Relaxed structures: P-3m1 La2O3(01-11) on R-3m Cs2O(0001)

4 cells of La2O3(01-11) on 7 of Cs2O(0001), with [1-213] along [10-10]; the film is strained by +0.5% and −4.8% in the plane and +4.4% along its normal. The learned potential PET-MAD placed the film on the substrate, for up to three pairs of terminations. DFT then relaxed up to 6 Å on each side of the interface, with the rest of the substrate held and the rest of the film rigid, and the same atoms of each slab alone.

The interface (42 Cs, 56 La and 105 O atoms), relaxed in r2SCAN+rVV10:
203
Lattice="0 7.1961 0 -14.5413 -3.598 0 0 0 53.76" pbc="T T F"
Cs -14.536 -3.596 7.446
Cs -12.459 0.002 7.446
Cs -8.304 0.002 7.446
Cs -4.149 0.002 7.446
Cs -10.381 3.6 7.446
Cs -6.226 3.6 7.446
Cs -2.072 3.6 7.446
O -10.388 -1.184 8.997
O -6.233 -1.184 8.997
O -12.465 2.414 8.997
O -8.311 2.414 8.997
O -4.156 2.414 8.997
O -0.001 2.414 8.997
O -2.079 6.012 8.997
Cs -12.457 -2.397 10.464
Cs -14.534 1.201 10.464
Cs -10.379 1.201 10.464
Cs -6.225 1.201 10.464
Cs -2.07 1.201 10.464
Cs -8.302 4.799 10.464
Cs -4.147 4.799 10.464
Cs -10.387 -1.199 13.778
Cs -6.232 -1.199 13.778
Cs -12.464 2.399 13.778
Cs -8.309 2.399 13.778
Cs -4.155 2.399 13.778
Cs 0 2.399 13.778
Cs -2.077 5.997 13.778
O -12.464 -2.399 15.295
O -10.387 1.199 15.295
O -6.232 1.199 15.295
O -2.077 1.199 15.295
O -8.309 4.797 15.295
O -4.155 4.797 15.295
O 0 4.797 15.295
Cs -12.464 0 16.812
Cs -8.309 0 16.812
Cs -4.155 0 16.812
Cs 0 0 16.812
Cs -10.387 3.598 16.812
Cs -6.232 3.598 16.812
Cs -2.077 3.598 16.812
Cs -10.383 1.199 20.141
Cs -6.26 1.211 20.134
Cs -0.019 4.785 20.133
Cs -12.449 -2.43 20.188
Cs -2.084 1.19 20.15
Cs -8.342 4.797 20.196
Cs -4.222 4.805 20.161
O -12.437 0.035 21.607
O -2.109 3.629 21.591
O -8.284 0.035 21.652
O -4.159 0.008 21.651
O -10.419 3.534 21.717
O -6.303 3.586 21.657
O 0 7.136 21.683
Cs -0.035 2.323 23.121
Cs -4.212 2.368 23.116
Cs -10.436 -1.217 23.2
Cs -6.298 -1.139 23.225
Cs -12.515 2.311 23.201
Cs -8.368 2.379 23.186
Cs -2.135 5.971 23.183
O -12.427 -0.878 25.989
O -8.782 0 25.989
O -5.149 0.892 26.004
O -1.521 1.811 26.014
La -14.519 -0.188 26.729
La -10.877 0.704 26.709
La -7.239 1.585 26.717
La -3.611 2.492 26.735
O -13.289 2.161 27.103
O -9.658 3.057 27.088
O -6.009 3.946 27.102
O -2.372 4.853 27.106
La -11.918 -2.893 27.155
La -8.281 -2.007 27.161
La -4.641 -1.107 27.172
La -1.009 -0.194 27.176
O -14.005 -2.215 27.92
O -10.375 -1.323 27.909
O -6.739 -0.435 27.919
O -3.105 0.471 27.929
O -11.071 1.134 29.007
O -7.44 2.03 29.013
O -3.802 2.933 29.026
O -0.165 3.836 29.022
La -13.179 1.861 29.753
La -9.55 2.757 29.752
La -5.916 3.655 29.753
La -2.277 4.558 29.756
O -11.859 4.085 29.864
O -8.231 4.981 29.861
O -4.593 5.882 29.868
O -0.953 6.787 29.864
La -14.17 -1.805 30.21
La -10.537 -0.908 30.2
La -6.904 -0.01 30.206
La -3.268 0.891 30.215
O -12.635 -0.219 30.99
O -9.006 0.678 30.99
O -5.372 1.576 30.991
O -1.731 2.478 30.993
O -13.358 2.347 32.102
O -9.723 3.246 32.102
O -6.087 4.146 32.102
O -2.452 5.045 32.102
La -11.829 3.94 32.899
La -8.193 4.84 32.899
La -4.558 5.739 32.899
La -0.923 6.639 32.899
O -14.136 -1.942 33.089
O -10.5 -1.043 33.089
O -6.865 -0.143 33.089
O -3.23 0.756 33.089
La -12.811 0.269 33.272
La -9.175 1.169 33.272
La -5.54 2.068 33.272
La -1.905 2.968 33.272
O -11.281 1.863 34.069
O -7.646 2.763 34.069
O -4.011 3.662 34.069
O -0.375 4.562 34.069
O -11.973 -2.793 35.199
O -8.338 -1.893 35.199
O -4.703 -0.994 35.199
O -1.067 -0.094 35.199
La -14.079 -2.099 35.995
La -10.444 -1.199 35.995
La -6.809 -0.3 35.995
La -3.173 0.6 35.995
O -12.751 0.115 36.185
O -9.116 1.014 36.185
O -5.48 1.914 36.185
O -1.845 2.813 36.185
La -11.426 2.326 36.368
La -7.791 3.226 36.368
La -4.155 4.125 36.368
La -0.52 5.025 36.368
O -13.532 3.021 37.166
O -9.897 3.92 37.166
O -6.261 4.82 37.166
O -2.626 5.719 37.166
O -14.224 -1.635 38.295
O -10.589 -0.736 38.295
O -6.953 0.164 38.295
O -3.318 1.063 38.295
La -12.695 -0.042 39.091
La -9.059 0.858 39.091
La -5.424 1.757 39.091
La -1.789 2.657 39.091
O -11.366 2.171 39.281
O -7.731 3.071 39.281
O -4.096 3.971 39.281
O -0.46 4.87 39.281
La -13.677 3.483 39.464
La -10.041 4.383 39.464
La -6.406 5.282 39.464
La -2.771 6.182 39.464
O -12.147 -2.119 40.261
O -8.512 -1.219 40.261
O -4.877 -0.32 40.261
O -1.241 0.58 40.261
O -12.852 0.402 41.374
O -9.216 1.302 41.374
O -5.581 2.202 41.374
O -1.946 3.101 41.374
La -11.317 1.987 42.136
La -7.682 2.886 42.136
La -4.046 3.786 42.136
La -0.411 4.685 42.136
O -13.629 3.293 42.487
O -9.994 4.193 42.487
O -6.359 5.092 42.487
O -2.723 5.992 42.487
La -12.309 -1.679 42.602
La -8.674 -0.779 42.602
La -5.039 0.12 42.602
La -1.403 1.02 42.602
O -14.418 -0.953 43.324
O -10.783 -0.054 43.324
O -7.147 0.846 43.324
O -3.512 1.745 43.324
O -11.476 2.378 44.404
O -7.84 3.277 44.404
O -4.205 4.177 44.404
O -0.57 5.076 44.404
La -13.57 3.048 45.143
La -9.935 3.947 45.143
La -6.299 4.847 45.143
La -2.664 5.746 45.143
O -12.2 -2.004 45.231
O -8.565 -1.105 45.231
O -4.93 -0.205 45.231
O -1.294 0.694 45.231
La -10.966 0.36 45.628
La -7.331 1.259 45.628
La -3.696 2.159 45.628
La -0.06 3.058 45.628
O -13.066 1.058 46.304
O -9.431 1.958 46.304
O -5.795 2.857 46.304
O -2.16 3.757 46.304

The strained slab of P-3m1 La2O3(01-11) alone (56 La and 84 O atoms), relaxed in r2SCAN+rVV10:
140
Lattice="0 7.1961 0 -14.5413 -3.598 0 0 0 33.6" pbc="T T F"
O -12.424 -0.91 6.636
O -8.789 -0.009 6.644
O -5.153 0.89 6.638
O -1.517 1.789 6.643
La -14.517 -0.227 7.341
La -10.883 0.672 7.341
La -7.247 1.573 7.342
La -3.611 2.47 7.341
O -13.287 2.144 7.716
O -9.652 3.043 7.717
O -6.019 3.944 7.718
O -2.381 4.843 7.717
La -11.918 -2.913 7.801
La -8.282 -2.014 7.811
La -4.647 -1.114 7.803
La -1.011 -0.216 7.811
O -14.008 -2.24 8.552
O -10.38 -1.342 8.552
O -6.738 -0.44 8.553
O -3.107 0.458 8.552
O -11.074 1.112 9.64
O -7.439 2.012 9.642
O -3.803 2.911 9.64
O -0.167 3.811 9.641
La -13.182 1.829 10.376
La -9.548 2.727 10.376
La -5.911 3.628 10.376
La -2.277 4.526 10.376
O -11.862 4.06 10.497
O -8.227 4.961 10.486
O -4.591 5.859 10.493
O -0.956 6.76 10.486
La -14.172 -1.833 10.837
La -10.538 -0.935 10.837
La -6.902 -0.034 10.838
La -3.267 0.864 10.837
O -12.637 -0.25 11.614
O -9.002 0.648 11.614
O -5.366 1.549 11.614
O -1.731 2.447 11.614
O -13.351 2.298 12.726
O -9.716 3.197 12.726
O -6.08 4.097 12.726
O -2.445 4.996 12.726
La -11.822 3.891 13.522
La -8.186 4.79 13.522
La -4.551 5.69 13.522
La -0.916 6.589 13.522
O -14.129 -1.991 13.712
O -10.493 -1.092 13.712
O -6.858 -0.192 13.712
O -3.223 0.707 13.712
La -12.804 0.22 13.895
La -9.168 1.12 13.895
La -5.533 2.019 13.895
La -1.898 2.919 13.895
O -11.274 1.814 14.693
O -7.639 2.714 14.693
O -4.004 3.613 14.693
O -0.368 4.513 14.693
O -11.966 -2.842 15.822
O -8.331 -1.942 15.822
O -4.696 -1.043 15.822
O -1.06 -0.143 15.822
La -14.072 -2.148 16.619
La -10.437 -1.248 16.619
La -6.802 -0.349 16.619
La -3.166 0.551 16.619
O -12.744 0.066 16.808
O -9.109 0.965 16.808
O -5.473 1.865 16.808
O -1.838 2.764 16.808
La -11.419 2.277 16.991
La -7.784 3.176 16.991
La -4.148 4.076 16.991
La -0.513 4.976 16.991
O -13.525 2.971 17.789
O -9.89 3.871 17.789
O -6.254 4.77 17.789
O -2.619 5.67 17.789
O -14.217 -1.685 18.918
O -10.582 -0.785 18.918
O -6.946 0.115 18.918
O -3.311 1.014 18.918
La -12.688 -0.091 19.715
La -9.052 0.808 19.715
La -5.417 1.708 19.715
La -1.782 2.607 19.715
O -11.359 2.122 19.904
O -7.724 3.022 19.904
O -4.089 3.921 19.904
O -0.453 4.821 19.904
La -13.67 3.434 20.087
La -10.034 4.334 20.087
La -6.399 5.233 20.087
La -2.764 6.133 20.087
O -12.14 -2.168 20.885
O -8.505 -1.268 20.885
O -4.87 -0.369 20.885
O -1.234 0.531 20.885
O -12.845 0.353 21.997
O -9.209 1.253 21.997
O -5.574 2.152 21.997
O -1.939 3.052 21.997
La -11.31 1.937 22.76
La -7.675 2.837 22.76
La -4.039 3.736 22.76
La -0.404 4.636 22.76
O -13.622 3.244 23.11
O -9.987 4.144 23.11
O -6.352 5.043 23.11
O -2.716 5.943 23.11
La -12.302 -1.728 23.225
La -8.667 -0.828 23.225
La -5.032 0.071 23.225
La -1.396 0.971 23.225
O -14.411 -1.002 23.947
O -10.776 -0.103 23.947
O -7.141 0.797 23.947
O -3.505 1.696 23.947
O -11.469 2.328 25.028
O -7.833 3.228 25.028
O -4.198 4.128 25.028
O -0.563 5.027 25.028
La -13.563 2.999 25.766
La -9.928 3.898 25.766
La -6.292 4.798 25.766
La -2.657 5.697 25.766
O -12.193 -2.054 25.854
O -8.558 -1.154 25.854
O -4.923 -0.254 25.854
O -1.287 0.645 25.854
La -10.959 0.31 26.251
La -7.324 1.21 26.251
La -3.689 2.109 26.251
La -0.053 3.009 26.251
O -13.059 1.009 26.927
O -9.423 1.909 26.927
O -5.788 2.808 26.927
O -2.153 3.708 26.927
